Relaxed point defects in In2TeSe4 (I4/m)

Each is one defect in a periodic cell, named by the atoms that it adds and removes. Nearby atoms may have rearranged, and its site needn't be the most stable one. Unless it was free, the lattice is the bulk crystal's, which may come from another functional.

One Se vacancy (In16Se31Te8, charge +2), relaxed in r2SCAN:
55
Lattice="7.7103 -7.7103 7.0176 7.7103 7.7103 7.0176 -7.7103 -7.7103 7.0176" pbc="T T T"
Se 2.487 1.364 3.435
Se 1.412 -2.51 3.528
Te -3.792 -3.879 3.551
In 0.035 -3.904 5.288
In 3.816 0.075 5.279
Se -2.423 -6.375 7.015
Se 5.327 -6.432 7.013
Se 1.431 -5.282 7.02
Se -1.383 -2.538 7.012
Se 6.097 -2.387 7.016
Se 2.494 -1.374 7.017
Te -0.014 -0.08 7.024
Te 7.685 0.121 7.017
Se 5.203 1.496 7.014
Se 6.411 5.257 7.014
Te 7.685 7.49 7.015
In -3.822 -7.734 8.74
In 0.03 -3.902 8.745
In 3.898 -7.752 8.78
In 3.815 0.079 8.753
In 7.761 3.802 8.828
In 7.195 -3.028 9.213
Se 1.467 -10.096 10.344
Se 6.409 -5.187 10.437
Se 5.206 -1.397 10.446
Se 2.487 -6.378 10.529
Se -1.376 -5.27 10.51
Te 3.806 -3.971 10.522
Te -3.79 -3.884 10.481
Se 1.41 -2.507 10.5
Se 10.193 1.328 10.52
Se 6.33 2.442 10.546
Te 11.515 3.732 10.523
Se -2.505 -9.113 10.606
Se 5.286 -9.111 10.55
Se 2.489 1.365 10.598
Se 9.179 -2.395 10.696
In -0.511 -10.724 11.838
In 0.055 -3.907 12.222
In 3.865 -7.773 12.3
In 7.793 -3.974 12.317
In 3.89 -0.026 12.311
In 11.602 -0.047 12.274
Se 2.398 -9.101 14.036
Se 5.235 -6.372 14.034
Se 9.169 -5.351 14.038
Se 1.406 -5.238 14.036
Se 6.403 -2.556 14.034
Se 2.572 -1.503 14.036
Se 10.238 -1.427 14.043
Te 7.79 -0.094 14.037
In 3.865 -7.775 15.77
In 7.789 -3.975 15.756
Se 5.284 -9.113 17.524
Se 6.415 -5.181 17.648

One Se vacancy (In16Se31Te8, charge -2), loosely relaxed in r2SCAN:
55
Lattice="7.7103 -7.7103 7.0176 7.7103 7.7103 7.0176 -7.7103 -7.7103 7.0176" pbc="T T T"
Se 1.41 -2.448 3.447
Se 2.555 1.349 3.563
In 0.058 -3.804 5.199
In 3.939 -0.095 5.28
Se -2.439 -6.268 7.024
Se 1.384 -5.202 7.001
Se 6.448 -2.661 6.982
Se -1.361 -2.469 6.974
Se 2.474 -1.432 6.998
Se 6.242 5.188 6.985
Te 7.75 -0.278 7.072
Se 5.331 1.206 7.056
Se 4.907 -6.155 7.178
Te 7.498 -6.934 7.402
In 7.515 -4.344 8.695
In 7.681 3.914 8.712
In 3.552 -7.836 8.801
In -3.772 -7.708 8.78
In -0.038 -3.865 8.764
In 3.861 -0.093 8.785
Se 1.532 -9.955 10.265
Se 9.01 -2.769 10.297
Se 2.496 1.447 10.418
Se -2.37 -9.097 10.501
Se 5.24 -9.005 10.456
Se -1.366 -5.285 10.531
Te -3.844 -3.924 10.512
Se 1.265 -2.448 10.536
Se 10.262 1.392 10.501
Se 6.367 2.512 10.523
Se 2.356 -6.335 10.612
Te 3.71 -3.852 10.641
Se 5.143 -1.394 10.655
Se 6.108 -5.274 10.755
In 3.868 -7.691 12.284
In -0.056 -3.87 12.346
In 7.681 -3.852 12.264
In 11.664 0.036 12.263
In 3.776 0.145 12.296
In 0.822 -11.937 12.449
Se 10.165 -1.422 13.833
Te 7.719 0.013 13.938
Se 2.597 -9.185 14.038
Te 7.728 -7.682 14.04
Se 5.25 -6.322 14.044
Se 1.367 -5.253 14.05
Se 9.083 -5.209 14.019
Se 6.337 -2.435 14.016
Se 2.25 -0.948 14.091
In 3.91 -7.729 15.789
In 7.746 -3.779 15.821
Te 11.589 -3.708 17.395
Se 5.287 -9.091 17.542
Se 6.422 -5.173 17.55
Te 4.025 -3.894 17.484

One Se vacancy (In16Se31Te8, charge +1, atomic moments summing to 0.7 μB), relaxed in r2SCAN:
55
Lattice="7.7103 -7.7103 7.0176 7.7103 7.7103 7.0176 -7.7103 -7.7103 7.0176" pbc="T T T"
Se 1.399 -2.502 3.521
Se 2.463 1.389 3.483
In 0.048 -3.913 5.281
In 3.835 0.044 5.266
Se 5.298 -6.4 7.013
Se -2.444 -6.335 7.013
Se 1.433 -5.295 7.022
Se -1.369 -2.546 7.012
Se 6.14 -2.391 7.017
Se 2.51 -1.393 7.017
Te 0.007 -0.097 7.029
Te 7.676 0.065 7.024
Se 5.21 1.461 7.015
Se 6.398 5.27 7.012
Te 7.661 7.513 7.01
In -3.869 -7.702 8.733
In 3.881 -7.733 8.778
In 0.041 -3.913 8.754
In 3.832 0.049 8.767
In 7.762 3.801 8.818
In 7.171 -2.993 9.273
Se 1.517 -10.12 10.291
Se -2.506 -9.086 10.536
Se 5.281 -9.103 10.533
Se 2.489 -6.363 10.546
Se -1.334 -5.292 10.517
Se 6.394 -5.209 10.493
Te -3.787 -3.892 10.519
Se 1.4 -2.5 10.507
Se 5.201 -1.374 10.517
Se 10.202 1.344 10.499
Se 6.368 2.423 10.543
Te 3.919 3.831 10.538
Te 3.83 -3.96 10.563
Se 2.464 1.391 10.551
Se 9.224 -2.425 10.745
In -0.531 -10.684 11.776
In 0.062 -3.908 12.234
In 3.865 -7.78 12.3
In 7.813 -3.995 12.33
In 3.838 0.005 12.319
In 11.589 -0.026 12.272
Se 2.41 -9.123 14.035
Se 5.238 -6.384 14.032
Se 9.194 -5.375 14.038
Se 1.408 -5.243 14.038
Se 6.406 -2.569 14.034
Se 2.497 -1.481 14.039
Se 10.229 -1.405 14.035
Te 7.758 -0.09 14.027
In 7.811 -3.996 15.744
In 3.871 -7.785 15.767
Se 5.279 -9.107 17.54
Te 3.833 -3.966 17.504
Se 6.4 -5.203 17.593

One Se vacancy (In16Se31Te8, charge -1, atomic moments summing to 0.6 μB), relaxed in r2SCAN:
55
Lattice="7.7103 -7.7103 7.0176 7.7103 7.7103 7.0176 -7.7103 -7.7103 7.0176" pbc="T T T"
Se 1.393 -2.467 3.468
Se 2.553 1.357 3.554
In 0.038 -3.833 5.229
In 3.91 -0.105 5.28
Se 6.516 -2.698 6.946
Se -2.394 -6.267 7.025
Se 1.41 -5.184 7.027
Se -1.371 -2.473 6.992
Se 2.463 -1.418 7.027
Se 5.309 1.225 7.031
Se 6.281 5.211 7.009
Se 4.989 -6.065 7.055
Te 7.625 -6.842 7.254
In 7.573 -4.314 8.737
In 7.67 3.884 8.724
In -3.752 -7.673 8.783
In 3.782 -7.681 8.78
In -0.028 -3.85 8.781
In 3.844 -0.039 8.788
Se 9.036 -2.73 10.318
Te 3.871 -11.472 10.454
Se 1.428 -10.136 10.454
Se -2.42 -9.136 10.499
Se 5.259 -9.018 10.48
Se -1.358 -5.281 10.537
Te -3.825 -3.917 10.537
Se 10.203 1.348 10.511
Se 2.5 1.458 10.495
Se 6.359 2.485 10.53
Se 2.39 -6.354 10.568
Te 3.721 -3.84 10.618
Se 1.289 -2.446 10.555
Se 5.16 -1.398 10.609
Se 6.143 -5.275 10.732
In 0.365 -12 12.283
In 3.866 -7.701 12.278
In -0.062 -3.862 12.349
In 7.698 -3.847 12.262
In 11.628 0.006 12.272
In 3.851 0.114 12.304
Se 2.574 -9.18 14.028
Te 7.705 -7.689 14.036
Se 5.232 -6.323 14.038
Se 1.355 -5.292 14.047
Se 9.093 -5.22 14.013
Se 6.363 -2.414 14.006
Se 10.23 -1.391 13.994
Te 7.775 0.033 14
Te 0.066 -7.924 14.057
Se 2.279 -0.939 14.085
In 3.888 -7.732 15.787
In 7.739 -3.797 15.775
Se 6.325 -5.244 17.42
Se 5.275 -9.091 17.546
Te 3.901 -3.893 17.482

One In vacancy (In15Se32Te8, charge -1, atomic moments summing to 1.2 μB), relaxed in r2SCAN:
55
Lattice="7.7103 -7.7103 7.0176 7.7103 7.7103 7.0176 -7.7103 -7.7103 7.0176" pbc="T T T"
Se 1.369 -2.47 3.499
Se 2.418 1.388 3.545
In 3.862 -0.025 5.246
In 0.006 -3.857 5.261
Se 6.29 -2.362 6.914
Te 0.008 -7.71 7.027
Se -2.469 -6.313 7.001
Se 5.24 -6.275 6.968
Se 1.386 -5.218 7.029
Se -1.381 -2.493 7.02
Se 2.474 -1.396 7.003
Se 5.253 1.341 7.006
Se 6.284 5.188 7.01
In 7.712 3.859 8.733
In 3.934 -7.679 8.77
In -3.887 -7.635 8.767
In -0.001 -3.855 8.81
In 3.894 -0.075 8.768
Se 1.392 -10.215 10.536
Se -2.497 -9.067 10.464
Se 5.259 -9.095 10.535
Se 2.519 -6.316 10.529
Se -1.331 -5.283 10.531
Se 1.336 -2.423 10.523
Se 2.507 1.367 10.46
Se 10.175 1.39 10.533
Se 6.353 2.468 10.517
Te 3.865 3.85 10.495
Se 6.222 -5.276 10.62
Te 11.439 -3.805 10.642
Se 9.193 -2.434 10.607
Se 5.292 -1.391 10.572
Te 3.979 -3.907 10.663
In 7.717 -3.853 12.178
In 3.893 -7.702 12.289
In 0.004 -3.852 12.278
In 3.848 0.031 12.265
In 11.531 -0.012 12.291
In 0.009 -11.564 12.376
Te -0.047 -7.835 13.89
Se 1.414 -13.048 13.958
Se 2.473 -9.142 13.988
Se 1.432 -5.186 14.034
Se 9.065 -5.24 14.016
Se 6.36 -2.47 14.011
Se 2.459 -1.335 14.027
Te 7.708 -7.711 14.057
Se 5.223 -6.357 14.093
Se 10.202 -1.356 14.097
In 3.785 -7.743 15.79
In 7.711 -3.854 15.785
Te 3.863 -3.845 17.511
Se 5.195 -9.104 17.552
Se 6.331 -5.204 17.562
Te 7.758 -7.582 20.91

One In vacancy (In15Se32Te8, charge -2, atomic moments summing to 0.6 μB), loosely relaxed in r2SCAN:
55
Lattice="7.7103 -7.7103 7.0176 7.7103 7.7103 7.0176 -7.7103 -7.7103 7.0176" pbc="T T T"
Se 1.367 -2.471 3.493
Se 2.424 1.377 3.543
In 3.878 -0.033 5.237
In 0.007 -3.856 5.258
Se 6.274 -2.38 6.913
Te 0.001 -7.717 7.044
Se -2.472 -6.312 6.994
Se 5.229 -6.28 6.968
Se 1.383 -5.219 7.027
Se -1.377 -2.491 7.015
Se 2.478 -1.395 6.994
Se 5.252 1.343 6.994
Se 6.279 5.18 7.009
In 7.711 3.857 8.724
In 3.931 -7.663 8.781
In -3.9 -7.636 8.754
In 0 -3.853 8.814
In 3.909 -0.074 8.756
Se -2.497 -9.072 10.441
Se 2.506 1.368 10.44
Te -3.843 -11.559 10.522
Se 1.386 -10.214 10.535
Se 5.257 -9.092 10.54
Se 2.512 -6.317 10.539
Se -1.32 -5.284 10.53
Se 1.327 -2.422 10.525
Se 10.173 1.386 10.531
Se 6.351 2.471 10.516
Te 3.855 3.855 10.503
Se 6.239 -5.301 10.627
Te 3.992 -3.909 10.6
Te 11.433 -3.801 10.595
Se 9.182 -2.415 10.611
Se 5.289 -1.376 10.57
In 7.715 -3.853 12.157
In 3.895 -7.686 12.294
In 0.005 -3.853 12.28
In 3.832 0.038 12.259
In 11.522 -0.023 12.295
In 0.005 -11.564 12.391
Te 0.05 -15.284 13.947
Se 1.43 -13.033 13.947
Se 2.484 -9.141 13.989
Te -0.048 -7.845 13.951
Se 1.437 -5.178 14.035
Se 9.068 -5.236 14.012
Se 6.359 -2.473 14.01
Se 2.461 -1.34 14.016
Te 7.714 -7.702 14.084
Se 5.225 -6.356 14.108
Se 10.199 -1.355 14.113
In 3.791 -7.758 15.798
In 7.713 -3.855 15.781
Se 5.2 -9.102 17.565
Se 6.332 -5.205 17.556

One interstitial Se atom (In16Se33Te8, charge -2), loosely relaxed in r2SCAN:
57
Lattice="7.7103 -7.7103 7.0176 7.7103 7.7103 7.0176 -7.7103 -7.7103 7.0176" pbc="T T T"
Se 0.009 -0.595 1.843
Se 2.461 1.314 3.496
Se 1.618 -2.79 3.7
In 3.798 -0.191 5.217
In 0.023 -4.036 5.275
Se 5.348 -6.473 6.841
Se 5.49 4.764 6.787
Se 5.054 1.357 6.929
Se -1.376 -2.569 6.969
Se 6.33 -2.39 7.012
Te -0.027 -0.083 7.03
Te 0.041 -7.789 7.129
Se -2.47 -6.333 7.098
Se 1.401 -5.34 7.083
Se 2.417 -1.472 7.061
Te 7.593 0.245 7.063
In -3.987 -7.828 8.692
In 3.802 -0.013 8.75
In 7.387 4.443 8.692
In 4.073 -7.7 8.772
In -0.012 -3.911 8.769
In 7.825 -3.677 8.754
Se -2.555 -9.203 10.445
Se 2.573 -6.222 10.413
Se 5.341 -1.291 10.446
Se 6.246 2.67 10.408
Se 1.295 -10.072 10.523
Se -1.381 -5.361 10.461
Se 6.334 -5.111 10.45
Te -3.833 -4.029 10.46
Te 3.881 -3.754 10.491
Se 1.284 -2.501 10.534
Se 2.456 1.348 10.534
Te 3.75 -11.505 10.589
Se 5.095 -9.099 10.743
Se 9.163 -2.465 10.67
Te 11.641 3.567 10.698
Se 10.284 1.171 10.778
In 4.033 0.112 12.215
In 3.725 -7.533 12.346
In 7.712 -3.884 12.318
In -0.304 -3.746 12.286
In 0.149 -11.517 12.398
In 11.787 -0.506 12.371
Te 0.156 -0.101 13.461
Se 2.618 -1.462 13.744
Se 2.352 -8.857 14.087
Se 5.243 -6.284 14.086
Se 9.076 -5.299 14.057
Se 1.149 -4.936 14.127
Se 6.335 -2.558 14.105
Se 1.808 -12.389 14.151
Se 10.154 -1.42 14.231
In 3.849 -7.664 15.844
In 7.73 -3.935 15.873
Se 5.325 -9.217 17.349
Se 6.587 -5.385 17.71

One interstitial Se atom (In16Se33Te8, charge -1, atomic moments summing to 0.6 μB), relaxed in r2SCAN:
57
Lattice="7.7103 -7.7103 7.0176 7.7103 7.7103 7.0176 -7.7103 -7.7103 7.0176" pbc="T T T"
Se -0.015 -0.454 2.017
Se 2.532 1.374 3.489
Se 1.604 -2.733 3.724
In 3.861 -0.099 5.235
In -0.01 -4.037 5.289
Se 5.916 4.922 6.764
Se 5.234 -6.366 6.93
Se -1.379 -2.56 6.996
Se 6.311 -2.431 7.025
Se 2.446 -1.422 7.021
Te -0.028 -0.067 6.997
Se 5.14 1.394 6.974
Se -2.441 -6.379 7.057
Se 1.388 -5.337 7.074
Te 7.648 0.153 7.107
In -3.941 -7.818 8.709
In 7.781 -3.772 8.746
In 3.803 0.014 8.742
In 7.568 4.391 8.745
In 3.947 -7.703 8.799
In 0.01 -3.888 8.778
Se 5.304 -1.321 10.443
Se 6.257 2.673 10.398
Se 1.283 -10.094 10.491
Se -2.532 -9.187 10.471
Se 2.503 -6.243 10.467
Se -1.341 -5.376 10.464
Se 6.314 -5.154 10.471
Te -3.77 -3.976 10.481
Te 3.878 -3.764 10.501
Se 2.429 1.33 10.524
Te 3.748 -11.513 10.558
Se 1.314 -2.495 10.553
Se 9.167 -2.516 10.593
Se 10.179 1.265 10.62
Te 11.633 3.636 10.643
Se 5.055 -9.118 10.711
In 3.975 0.068 12.208
In 0.046 -11.497 12.321
In -0.066 -3.963 12.288
In 7.713 -3.881 12.284
In 11.584 -0.203 12.304
In 3.677 -7.606 12.356
Te 0.006 -0.009 13.657
Se 2.526 -1.406 13.812
Se 1.617 -12.639 14.047
Se 9.078 -5.3 14.021
Se 2.385 -9 14.12
Se 5.215 -6.325 14.056
Se 6.321 -2.556 14.064
Se 10.209 -1.449 14.146
Te 7.732 -0.099 14.097
Se 1.3 -5.095 14.193
In 3.883 -7.721 15.834
In 7.718 -3.944 15.821
Se 5.318 -9.108 17.514
Se 6.529 -5.387 17.636

One interstitial Te atom (In16Se32Te9, charge +6), loosely relaxed in r2SCAN:
57
Lattice="7.7103 -7.7103 7.0176 7.7103 7.7103 7.0176 -7.7103 -7.7103 7.0176" pbc="T T T"
Te -0.003 -0.003 0.071
Se 1.319 -2.502 3.504
Se 2.5 1.3 3.504
In -0.062 -3.996 5.262
In 3.988 -0.125 5.256
Se -1.435 -2.456 6.886
Se 2.443 -1.431 6.926
Se -2.394 -6.401 6.966
Se 6.328 -2.473 6.989
Te 7.708 0.001 7.025
Se 5.232 1.375 6.992
Se 5.251 -6.281 7.068
Se 1.319 -5.296 7.103
Se 6.283 5.254 7.061
Te -0.002 -7.714 7.533
In -3.788 -7.764 8.742
In 3.791 -7.663 8.737
In 7.797 -3.751 8.741
In 3.845 -0.029 8.698
In 7.616 3.751 8.748
In -0.149 -3.787 8.751
Te 3.559 -3.88 10.297
Se 2.251 -6.393 10.446
Se 5.118 -1.547 10.435
Se 10.3 1.541 10.428
Se 1.51 -10.319 10.528
Se -2.258 -9.032 10.461
Se 5.208 -9.012 10.527
Te 7.708 -7.71 10.509
Se 6.387 -5.207 10.523
Se -1.509 -5.111 10.538
Se 1.356 -2.458 10.5
Se 9.024 -2.268 10.507
Se 6.399 2.264 10.522
Te 11.521 -3.585 10.578
Se 2.514 1.349 10.558
Te 3.907 3.579 10.598
In 0.04 -11.552 12.306
In 3.709 -7.586 12.267
In -0.041 -3.874 12.314
In 7.781 -3.716 12.27
In 3.884 -0.168 12.275
In 11.531 0.162 12.27
Te 7.703 -7.713 13.883
Se 5.258 -6.279 13.931
Se 9.142 -5.263 13.9
Se 2.473 -9.087 14.01
Se 1.381 -5.237 14.021
Se 10.099 -1.313 13.984
Se 1.417 -12.973 14.079
Se 6.395 -2.413 14.108
Se 2.458 -1.434 14.094
In 3.867 -7.686 15.71
In 7.859 -3.927 15.76
Te 4.15 -3.832 17.309
Se 6.349 -5.253 17.511
Se 5.197 -9.061 17.574

One interstitial Te atom (In16Se32Te9, charge +4), loosely relaxed in r2SCAN:
57
Lattice="7.7103 -7.7103 7.0176 7.7103 7.7103 7.0176 -7.7103 -7.7103 7.0176" pbc="T T T"
Te 0 -0.032 0.064
Se 1.308 -2.521 3.484
Te -0.007 -0.018 3.478
Se 2.493 1.285 3.473
In -0.076 -3.99 5.258
In 3.962 -0.102 5.251
Se -1.433 -2.473 6.917
Se 2.439 -1.435 6.924
Se -2.486 -6.351 6.976
Se 1.373 -5.247 7.019
Se 6.326 -2.509 6.965
Se 5.225 1.355 7.002
Se 5.254 -6.321 7.055
Se 6.288 5.225 7.068
In -3.733 -7.817 8.73
In 3.732 -7.657 8.728
In -0.072 -3.875 8.713
In 7.783 -3.763 8.722
In 3.852 -0.071 8.707
In 7.636 3.707 8.74
Se 1.48 -10.318 10.494
Se -2.294 -9.063 10.506
Se 5.205 -9.035 10.506
Se 2.274 -6.407 10.487
Se -1.489 -5.153 10.504
Se 6.397 -5.237 10.496
Te 3.592 -3.881 10.502
Se 1.35 -2.499 10.508
Se 9.033 -2.309 10.485
Se 5.113 -1.505 10.495
Se 2.474 1.346 10.501
Se 10.291 1.454 10.498
Se 6.385 2.266 10.513
Te 3.865 3.585 10.499
In 0.055 -11.59 12.283
In 3.716 -7.649 12.265
In -0.058 -3.9 12.3
In 7.784 -3.748 12.26
In 3.856 -0.079 12.292
In 11.555 0.025 12.289
Te 7.692 -7.722 13.912
Se 5.237 -6.304 13.93
Se 9.121 -5.272 13.93
Se 2.476 -9.117 14.023
Te -0.007 -7.743 13.999
Se 1.381 -5.26 14.004
Se 6.322 -2.498 14.014
Se 10.185 -1.405 13.995
Te 7.705 -0.017 14
Se 1.418 -12.994 14.076
Se 2.455 -1.452 14.082
In 3.847 -7.681 15.724
In 7.759 -3.862 15.718
Te 3.848 -11.341 17.511
Se 5.234 -9.099 17.518
Se 6.345 -5.259 17.507
Te 4.098 -3.879 17.52

One interstitial Te atom (In16Se32Te9, charge +3, atomic moments summing to 0.6 μB), loosely relaxed in r2SCAN:
57
Lattice="7.7103 -7.7103 7.0176 7.7103 7.7103 7.0176 -7.7103 -7.7103 7.0176" pbc="T T T"
Se 1.304 -2.518 3.484
Te -0.007 -0.023 3.483
Se 2.491 1.28 3.476
In -0.087 -3.939 5.271
In 3.912 -0.109 5.266
Se -2.483 -6.352 6.989
Se 5.252 -6.322 6.983
Se 1.372 -5.249 7.001
Se -1.424 -2.477 6.989
Se 6.324 -2.51 6.98
Se 2.444 -1.433 6.994
Se 5.226 1.355 6.99
Se 6.289 5.223 6.993
Te -0.015 -0.016 7.108
In -3.791 -7.82 8.714
In 3.789 -7.649 8.713
In -0.053 -3.905 8.726
In 7.785 -3.818 8.709
In 3.882 -0.065 8.72
In 7.626 3.766 8.722
Se 1.461 -10.275 10.492
Se -2.348 -9.067 10.503
Se 5.207 -9.035 10.504
Se 2.334 -6.402 10.491
Se -1.471 -5.191 10.502
Se 6.401 -5.239 10.5
Te 3.631 -3.875 10.501
Se 1.366 -2.518 10.508
Se 9.039 -2.364 10.486
Se 5.157 -1.489 10.499
Se 2.49 1.354 10.497
Se 10.25 1.442 10.497
Se 6.374 2.322 10.507
Te 3.851 3.62 10.502
In 0.042 -11.56 12.27
In 3.774 -7.648 12.282
In -0.049 -3.921 12.286
In 7.793 -3.805 12.275
In 3.884 -0.063 12.278
In 11.528 0.017 12.276
Te -0.003 -0.032 13.896
Se 1.408 -12.991 14.004
Se 2.474 -9.116 14.012
Te -0.009 -7.742 13.999
Se 5.239 -6.312 14.002
Se 1.374 -5.261 14.017
Se 9.118 -5.271 14.002
Se 6.323 -2.498 13.998
Se 2.458 -1.442 14.007
Se 10.186 -1.402 14.007
Te 7.707 -0.021 14.005
In 3.819 -7.69 15.737
In 7.746 -3.835 15.729
Te 3.853 -11.374 17.511
Se 5.214 -9.109 17.518
Se 6.334 -5.24 17.507
Te 4.066 -3.884 17.517

One interstitial In atom (In17Se32Te8, charge +3), loosely relaxed in r2SCAN:
57
Lattice="7.7103 -7.7103 7.0176 7.7103 7.7103 7.0176 -7.7103 -7.7103 7.0176" pbc="T T T"
Te -0.024 -0.05 0.13
In -0.022 -0.049 3.438
Se 1.242 -2.524 3.494
Se 2.454 1.214 3.5
In -0.1 -3.992 5.263
In 3.918 -0.141 5.265
Te -0.02 -0.056 6.902
Se -2.496 -6.394 7.011
Se 1.358 -5.28 7.01
Se -1.443 -2.515 6.955
Se 6.316 -2.531 7.014
Se 2.44 -1.478 6.963
Te 7.69 -0.046 7.009
Se 5.205 1.321 7.005
Se 5.226 -6.343 7.08
Se 6.268 5.194 7.069
In -0.06 -3.907 8.724
In 3.842 -0.101 8.727
In -3.78 -7.844 8.764
In 3.739 -7.693 8.769
In 7.768 -3.806 8.769
In 7.609 3.704 8.76
Se 1.434 -10.34 10.526
Se -2.337 -9.118 10.526
Se 5.22 -9.026 10.529
Se 2.297 -6.41 10.524
Se 6.431 -5.287 10.53
Se -1.464 -5.189 10.523
Te 3.631 -3.903 10.523
Se 1.362 -2.537 10.517
Se 9.053 -2.367 10.524
Se 5.127 -1.507 10.522
Se 2.469 1.318 10.523
Se 10.261 1.398 10.527
Se 6.341 2.262 10.525
Te 3.825 3.587 10.528
In 0.021 -11.618 12.321
In 3.75 -7.674 12.289
In -0.056 -3.903 12.314
In 7.795 -3.819 12.288
In 3.842 -0.104 12.316
In 11.55 -0.01 12.318
Se 2.461 -9.13 14.035
Se 5.231 -6.337 13.981
Se 1.359 -5.283 14.03
Se 9.118 -5.305 13.989
Se 6.326 -2.536 14.027
Se 10.176 -1.432 14.032
Te 7.695 -0.054 14.032
Se 1.397 -13.011 14.099
Se 2.442 -1.473 14.092
In 3.839 -7.715 15.751
In 7.732 -3.911 15.752
Te 3.855 -11.406 17.536
Se 5.215 -9.138 17.544
Se 6.307 -5.277 17.549
Te 4.038 -3.914 17.542

One interstitial In atom (In17Se32Te8, charge +1), loosely relaxed in r2SCAN:
57
Lattice="7.7103 -7.7103 7.0176 7.7103 7.7103 7.0176 -7.7103 -7.7103 7.0176" pbc="T T T"
Se 1.437 -2.643 3.495
In 0 0.001 3.474
Se 2.64 1.437 3.483
In -0.039 -3.95 5.256
In 3.941 -0.035 5.251
Se -2.466 -6.318 6.988
Se 5.233 -6.337 7.034
Se 1.395 -5.242 7.018
Se -1.381 -2.479 6.969
Se 6.312 -2.472 6.986
Se 2.474 -1.378 6.969
Te 7.704 -0.003 7.013
Se 5.238 1.396 7.01
Se 6.334 5.228 7.035
In 0.021 -3.823 8.748
In 7.742 -3.766 8.749
In 3.819 0.024 8.743
In -3.755 -7.752 8.752
In 3.766 -7.679 8.755
In 7.673 3.758 8.756
Se 1.344 -10.219 10.505
Se -2.407 -9.121 10.519
Se 5.068 -9.149 10.522
Se 2.404 -6.303 10.504
Se -1.348 -5.205 10.514
Se 6.269 -5.072 10.512
Te -3.739 -3.768 10.513
Te 3.763 -3.74 10.513
Se 1.325 -2.371 10.513
Se 9.118 -2.409 10.503
Se 5.201 -1.348 10.508
Se 2.368 1.327 10.508
Se 10.218 1.344 10.512
Se 6.299 2.405 10.517
In -0.022 -11.598 12.274
In 3.752 -7.671 12.272
In 0.026 -3.829 12.279
In 7.748 -3.76 12.266
In 3.825 0.023 12.274
In 11.595 -0.027 12.279
Se 2.463 -9.106 14.035
Te 7.705 -7.71 14.028
Se 5.229 -6.333 13.985
Se 1.394 -5.248 14.014
Se 9.085 -5.232 13.985
Se 6.314 -2.467 14.025
Se 10.179 -1.4 14.013
Te 0.003 -0.005 14
Te 7.713 -0.001 14.027
Se 1.376 -12.945 14.052
Se 2.481 -1.379 14.052
In 3.888 -7.737 15.764
In 7.681 -3.89 15.76
Se 5.339 -9.039 17.532
Se 6.381 -5.342 17.528
Te 3.944 -3.974 17.529
Te 11.447 -3.946 17.529

One interstitial In atom (In17Se32Te8, charge +2, atomic moments summing to 0.7 μB), loosely relaxed in r2SCAN:
57
Lattice="7.7103 -7.7103 7.0176 7.7103 7.7103 7.0176 -7.7103 -7.7103 7.0176" pbc="T T T"
Te 0.002 -0.004 0.052
Se 1.354 -2.564 3.49
In -0.002 -0.002 3.493
Se 2.561 1.353 3.487
In -0.062 -3.953 5.25
In 3.946 -0.063 5.249
Se -2.473 -6.326 7
Se 5.238 -6.32 7.041
Se 1.387 -5.238 7.003
Se -1.396 -2.476 6.958
Se 6.322 -2.476 6.998
Se 2.47 -1.394 6.963
Se 5.234 1.388 6.997
Se 6.317 5.235 7.042
In 0.002 -3.841 8.733
In 3.837 0.006 8.731
In -3.757 -7.775 8.754
In 3.762 -7.65 8.755
In 7.768 -3.762 8.753
In 7.645 3.757 8.756
Se 1.382 -10.247 10.507
Se -2.369 -9.11 10.516
Se 5.147 -9.067 10.515
Se 2.365 -6.313 10.506
Se -1.385 -5.177 10.515
Se 6.353 -5.15 10.511
Te 3.724 -3.784 10.511
Se 1.366 -2.426 10.509
Se 9.108 -2.369 10.506
Se 5.173 -1.385 10.511
Se 2.423 1.368 10.508
Se 10.245 1.382 10.511
Se 6.31 2.365 10.514
Te 3.782 3.725 10.509
In -0.003 -11.584 12.288
In 3.754 -7.648 12.266
In 0.007 -3.841 12.29
In 7.773 -3.761 12.264
In 3.836 0.004 12.289
In 11.581 -0.008 12.289
Se 2.471 -9.098 14.019
Te -0.002 -7.711 14.031
Te 7.706 -7.712 13.957
Se 5.234 -6.319 13.976
Se 1.387 -5.239 14.024
Se 9.1 -5.239 13.98
Se 6.322 -2.475 14.012
Se 10.185 -1.39 14.022
Te 7.711 -0.002 14.028
Se 1.394 -12.95 14.063
Se 2.473 -1.397 14.063
In 7.699 -3.873 15.749
In 3.871 -7.718 15.75
Te 3.925 -11.439 17.53
Se 5.285 -9.082 17.529
Se 6.339 -5.288 17.53
Te 3.983 -3.928 17.53

Se in place of one In atom (In15Se33Te8, charge +3), loosely relaxed in r2SCAN:
56
Lattice="7.7103 -7.7103 7.0176 7.7103 7.7103 7.0176 -7.7103 -7.7103 7.0176" pbc="T T T"
Te 0.004 -0.065 0.61
Se 1.252 -2.421 3.442
Te 3.75 -3.773 3.497
Se 2.54 1.489 3.499
In -0.072 -3.84 5.212
In 3.861 0.085 5.275
Se 1.36 -5.246 6.919
Se 6.387 5.31 6.907
Se -2.528 -6.346 6.954
Se -1.388 -2.434 6.988
Se 2.508 -1.365 6.985
Te 0.018 0.017 6.995
Se 5.282 1.416 7.038
Se 5.333 -6.446 7.113
Se 6.548 -2.611 7.359
In 0.033 -3.843 8.671
In 3.875 0.015 8.748
In 3.726 -7.847 8.75
In -3.795 -7.666 8.809
In 7.624 3.795 8.761
Se 8.069 -3.728 8.933
Se 6.583 -5.031 10.344
Te 3.887 -3.819 10.374
Se 5.162 -9.16 10.497
Se 2.446 -6.348 10.45
Se -1.42 -5.136 10.483
Se 1.5 -2.531 10.466
Se 2.408 1.312 10.477
Se 10.203 1.388 10.499
Se 6.279 2.419 10.509
Se -2.479 -9.073 10.574
Se 8.995 -2.257 10.602
Se 5.191 -1.388 10.557
Te 3.757 3.747 10.577
Se 1.304 -10.279 10.685
In 3.83 -7.707 12.232
In 0.106 -3.883 12.223
In 11.637 0.034 12.232
In -0.142 -11.711 12.345
In 3.722 -0.05 12.296
In 7.738 -3.788 12.404
Se 1.287 -13.52 13.666
Se 5.268 -6.281 13.911
Se 10.148 -1.39 13.881
Se 1.383 -5.265 14.037
Te 7.65 0.02 13.955
Se 2.516 -9.068 14.068
Te 0.092 -7.672 14.089
Se 9.086 -5.194 14.101
Se 6.264 -2.456 14.069
Se 2.407 -1.446 14.172
In 3.936 -7.615 15.742
In 7.645 -3.833 15.849
Te 3.967 -11.437 17.514
Se 5.352 -9.004 17.491
Se 6.159 -5.201 17.546
